Relaxed surfaces of In4Se3 (Pnnm)

Miller indices refer to the conventional cell with roughly a = 12.2 Å, b = 15.1 Å, c = 4.1 Å. A slab's termination, or an adsorbate's site, needn't be the most stable one. Unless it was free, the lattice is the bulk crystal's, which may come from another functional.

A (010) slab (16 In and 12 Se atoms), relaxed in PBEsol:
28
Lattice="4.1169 0 0 0 12.2446 0 0 0 31.8403" pbc="T T F"
Se 2.058 1.856 7.25
In 2.058 4.691 7.589
In 0 1.723 8.873
Se 0 4.305 9.829
In 0 0.39 11.291
In 2.058 4.263 11.656
Se 0 7.932 11.734
Se 2.058 1.745 12.501
In 0 10.299 12.844
In 2.058 6.707 12.997
Se 2.058 10.453 14.583
Se 0 4.211 14.672
In 0 1.278 14.849
In 2.058 7.853 15.521
In 2.058 4.391 16.319
In 0 10.967 16.991
Se 0 8.033 17.169
Se 2.058 1.792 17.257
In 2.058 5.537 18.843
In 0 1.946 18.996
Se 2.058 10.5 19.339
Se 0 4.313 20.107
In 2.058 7.981 20.184
In 0 11.854 20.549
Se 0 7.94 22.012
In 0 10.521 22.967
In 2.058 7.553 24.252
Se 2.058 10.388 24.59

A (120) slab (32 In and 24 Se atoms), relaxed in PBEsol with the first 20 atoms held:
56
Lattice="4.1169 0 0 0 28.7225 0 0 0 27.2655" pbc="T T F"
Se 2.058 16.118 11.53
Se 2.058 20.199 11.555
In 2.058 22.796 12.047
In 2.058 26.571 12.075
In 0 1.313 12.36
Se 0 12.716 12.493
In 2.058 10.055 12.641
Se 0 8.198 13.001
In 0 18.634 13.307
Se 2.058 4.876 13.568
Se 2.058 0.318 13.697
In 0 15.283 13.958
Se 0 25.719 14.264
In 2.058 23.862 14.625
Se 0 21.201 14.772
In 0 3.881 14.905
In 2.058 7.347 15.191
In 2.058 11.121 15.219
Se 2.058 13.718 15.711
Se 2.058 17.799 15.736
Se 2.058 23.158 7.185
Se 0 15.104 7.741
In 0 4.876 7.977
Se 0 11.092 8.26
In 2.058 13.439 8.432
In 0 22.103 8.401
In 2.058 0.277 8.613
In 2.058 25.528 9.013
Se 2.058 3.149 9.318
Se 2.058 7.484 9.292
In 2.058 10.165 9.766
In 0 16.78 9.844
In 0 19.657 9.761
Se 0 28.167 10.444
Se 0 23.749 10.582
In 0 6.673 10.844
In 2.058 13.472 11.127
In 0 3.834 11.156
In 0 1.36 16.11
In 2.058 20.445 16.139
In 0 27.244 16.422
Se 0 10.168 16.683
Se 0 5.75 16.822
In 0 17.137 17.422
In 0 14.26 17.505
In 2.058 23.752 17.499
Se 2.058 2.045 17.947
Se 2.058 26.433 17.973
In 2.058 8.389 18.253
In 2.058 4.918 18.652
In 2.058 20.478 18.834
In 0 11.814 18.865
Se 0 22.825 19.006
In 0 0.319 19.289
Se 0 18.813 19.525
Se 2.058 10.759 20.081
